Relaxed point defects in Sr14Mg27Sb28 (P3)

Each is one defect in a periodic cell, named by the atoms that it adds and removes. Nearby atoms may have rearranged, and its site needn't be the most stable one. Unless it was free, the lattice is the bulk crystal's, which may come from another functional.

One Sr vacancy (Mg27Sb28Sr13), relaxed in r2SCAN:
68
Lattice="6.2376 10.8038 0 6.2376 -10.8038 0 0 21.6076 -15.7481" pbc="T T T"
Sr 6.236 10.811 -15.727
Sr 5.346 15.434 -15.745
Sr 4.461 20.082 -15.743
Sr 8.027 23.168 -15.74
Sr 3.572 24.709 -15.744
Sr 7.143 27.771 -15.72
Sb 6.25 18.04 -13.756
Sb 7.147 13.404 -13.715
Sb 2.686 14.94 -13.689
Sb 10.672 16.472 -13.717
Sb 1.795 19.541 -13.697
Sb 9.81 21.104 -13.717
Sb 5.348 22.651 -13.716
Mg 4.472 12.873 -12.783
Mg 11.583 19.034 -12.807
Mg 7.128 20.57 -12.829
Mg 2.671 22.125 -12.806
Mg 6.237 25.226 -12.785
Mg 7.964 16.026 -12.739
Mg 3.661 17.509 -12.729
Mg 8.028 8.715 -10.79
Mg 3.53 10.287 -10.794
Mg 7.111 13.388 -10.805
Mg 2.671 14.902 -10.754
Mg 10.675 16.434 -10.81
Mg 5.365 22.603 -10.795
Sb 7.079 20.432 -9.975
Sb 6.228 3.565 -9.898
Sb 5.337 8.21 -9.904
Sb 8.904 11.312 -9.902
Sb 4.435 12.84 -9.902
Sb 8.016 15.954 -9.879
Sb 3.576 17.494 -9.878
Sr 7.129 6.128 -7.863
Sr 2.658 7.717 -7.865
Sr 10.702 9.247 -7.865
Sr 6.193 10.801 -7.873
Sr 9.827 13.853 -7.862
Sr 5.32 15.43 -7.89
Sb 5.321 1.006 -5.847
Sb 8.921 4.137 -5.837
Sb 4.461 5.634 -5.834
Sb 8.012 8.738 -5.83
Sb 3.574 10.259 -5.844
Sb 7.11 13.37 -5.841
Sb 6.242 18.01 -5.822
Mg 7.151 -0.982 -4.992
Mg 6.281 3.539 -4.997
Mg 4.39 12.847 -5.001
Mg 1.777 5.135 -4.947
Mg 9.8 6.677 -4.927
Mg 5.334 8.223 -4.927
Mg 8.91 11.314 -4.934
Mg 9.818 -0.53 -2.962
Mg 5.325 1.027 -2.962
Mg 8.92 4.135 -2.962
Mg 6.246 -3.58 -2.927
Mg 0.87 2.57 -2.944
Mg 4.472 5.643 -2.937
Mg 8.02 8.746 -2.927
Sb 7.134 -1.009 -2.044
Sb 2.656 0.52 -2.013
Sb 10.686 2.058 -2.041
Sb 6.247 3.594 -2.044
Sb 1.784 5.145 -2.037
Sb 9.812 6.703 -2.005
Sb 5.357 8.217 -2.006
Sr 8.907 -3.074 -0.011

One Mg vacancy (Mg26Sb28Sr14), relaxed in r2SCAN:
68
Lattice="6.2376 10.8038 0 6.2376 -10.8038 0 0 21.6076 -15.7481" pbc="T T T"
Sr 8.858 18.498 -15.723
Sr 4.488 19.99 -15.693
Sr 7.997 23.158 -15.717
Sr 7.12 27.775 -15.712
Sb 7.081 13.277 -14.1
Sb 2.672 14.952 -13.692
Sb 6.295 17.891 -13.726
Sb 1.773 19.522 -13.697
Sb 9.745 21.105 -13.726
Sb 5.339 22.576 -13.702
Sb 10.585 16.405 -13.618
Mg 8.805 11.393 -12.931
Mg 4.552 12.895 -12.939
Mg 11.534 19.089 -12.873
Mg 7.799 15.636 -12.806
Mg 6.251 25.147 -12.848
Mg 3.711 17.546 -12.719
Mg 7.076 20.394 -12.697
Mg 3.552 10.393 -10.88
Mg 11.125 16.582 -10.924
Mg 7.96 8.731 -10.842
Mg 2.683 15.107 -10.821
Mg 5.38 22.684 -10.839
Sb 7.388 14.097 -10.138
Sb 8.817 11.542 -10.009
Sb 4.648 13.048 -10.008
Sb 6.239 3.624 -9.867
Sb 5.276 8.327 -9.889
Sb 3.569 17.616 -9.852
Sb 7.198 20.737 -9.852
Sr 7.141 6.246 -7.871
Sr 10.749 9.299 -7.897
Sr 2.654 7.922 -7.817
Sr 6.255 10.905 -7.839
Sr 1.8 12.424 -7.82
Sr 5.275 15.508 -7.77
Sr 9.818 13.853 -7.716
Sb 4.423 5.708 -5.896
Sb 8.021 8.799 -5.862
Sb 5.361 1.051 -5.814
Sb 8.893 4.165 -5.82
Sb 3.576 10.345 -5.822
Sb 7.113 13.402 -5.765
Sb 6.246 18.048 -5.847
Mg 7.138 -0.996 -4.905
Mg 6.22 3.645 -4.929
Mg 1.771 5.17 -4.916
Mg 9.788 6.741 -4.935
Mg 5.353 8.263 -4.945
Mg 8.911 11.336 -4.89
Mg 4.442 12.909 -4.885
Mg 4.424 5.661 -2.956
Mg 6.233 -3.596 -2.914
Mg 9.792 -0.509 -2.908
Mg 5.342 1.031 -2.905
Mg 0.88 2.554 -2.854
Mg 8.895 4.126 -2.916
Mg 8.009 8.751 -2.943
Sb 1.782 5.152 -2.052
Sb 9.779 6.7 -2.054
Sb 5.327 8.201 -2.054
Sb 7.123 -1.025 -2.027
Sb 2.689 0.478 -2.022
Sb 10.649 2.057 -2.026
Sb 6.219 3.622 -2.037
Sr 6.203 10.732 -0.064
Sr 5.331 -6.148 -0.033
Sr 3.554 3.054 -0.027

One Sb vacancy (Mg27Sb27Sr14), relaxed in r2SCAN:
68
Lattice="6.2376 10.8038 0 6.2376 -10.8038 0 0 21.6076 -15.7481" pbc="T T T"
Sr 6.256 10.812 -15.723
Sr 5.362 15.466 -15.729
Sr 8.031 23.173 -15.74
Sr 3.542 24.709 -15.728
Sr 7.131 27.781 -15.72
Sb 6.249 18.038 -13.815
Sb 7.14 13.405 -13.682
Sb 2.699 14.96 -13.7
Sb 10.667 16.44 -13.695
Sb 1.782 19.523 -13.698
Sb 9.781 21.095 -13.686
Sb 5.357 22.623 -13.687
Mg 7.1 20.5 -12.878
Mg 4.466 12.901 -12.817
Mg 11.579 18.993 -12.821
Mg 2.635 22.093 -12.817
Mg 6.273 25.233 -12.817
Mg 7.919 16.074 -12.695
Mg 3.717 17.543 -12.699
Mg 3.671 10.338 -10.863
Mg 5.271 22.725 -10.864
Mg 7.995 8.669 -10.796
Mg 7.195 13.41 -10.78
Mg 2.691 14.984 -10.796
Mg 10.638 16.387 -10.793
Sb 6.273 3.554 -9.897
Sb 5.267 8.215 -9.903
Sb 8.933 11.252 -9.903
Sb 4.457 12.864 -9.901
Sb 8.029 15.943 -9.855
Sb 3.537 17.509 -9.858
Sr 7.128 6.167 -7.883
Sr 6.227 10.796 -7.874
Sr 9.794 13.874 -7.892
Sr 5.368 15.498 -7.938
Sr 2.704 7.584 -7.835
Sr 10.584 9.181 -7.837
Sr 1.831 12.445 -7.807
Sb 5.355 1.004 -5.879
Sb 3.547 10.273 -5.876
Sb 8.922 4.122 -5.824
Sb 4.463 5.637 -5.821
Sb 7.997 8.744 -5.821
Sb 7.119 13.368 -5.85
Sb 6.241 18.019 -5.845
Mg 7.129 -1.029 -4.931
Mg 6.244 3.583 -4.931
Mg 1.776 5.126 -4.941
Mg 9.798 6.691 -4.929
Mg 5.33 8.221 -4.926
Mg 8.907 11.322 -4.941
Mg 4.461 12.855 -4.936
Mg 6.24 -3.593 -2.918
Mg 9.796 -0.513 -2.936
Mg 5.351 1.02 -2.94
Mg 0.89 2.565 -2.943
Mg 8.911 4.109 -2.92
Mg 4.457 5.656 -2.92
Mg 8.013 8.748 -2.918
Sb 1.781 5.136 -2.051
Sb 7.134 -1.017 -2.036
Sb 2.68 0.517 -2.032
Sb 10.698 2.051 -2.028
Sb 6.232 3.591 -2.026
Sb 9.795 6.684 -2.045
Sb 5.34 8.238 -2.024
Sr 8.894 -3.111 -0.004
Sr 4.453 -1.572 -0.005
